Relaxed crystal structures

Ni2Te3O8 (C2/c), relaxed in r2SCAN+U+rVV10:
{"group": "C2/c", "cell": {"a": 12.372, "b": 5.176, "c": 11.413, "beta": 98.62}, "sites": [["Ni", "8f", 0.2352, 0.1817, 0.3564], ["Te", "4e", 0, 0.8166, 0.25], ["Te", "8f", 0.1336, 0.1874, 0.0561], ["O", "8f", 0.0817, 0.0494, 0.3548], ["O", "8f", 0.1122, 0.1481, 0.631], ["O", "8f", 0.2, 0.3478, 0.1972], ["O", "8f", 0.2337, 0.4896, 0.9732]]}

NiSeO3 (Pnma), relaxed in r2SCAN+U+rVV10:
{"group": "Pnma", "cell": {"a": 5.87, "b": 7.503, "c": 4.934}, "sites": [["Ni", "4a", 0, 0, 0], ["Se", "4c", -0.0188, 0.25, 0.4805], ["O", "4c", 0.4285, 0.25, 0.6756], ["O", "8d", 0.1822, 0.5747, 0.6395]]}
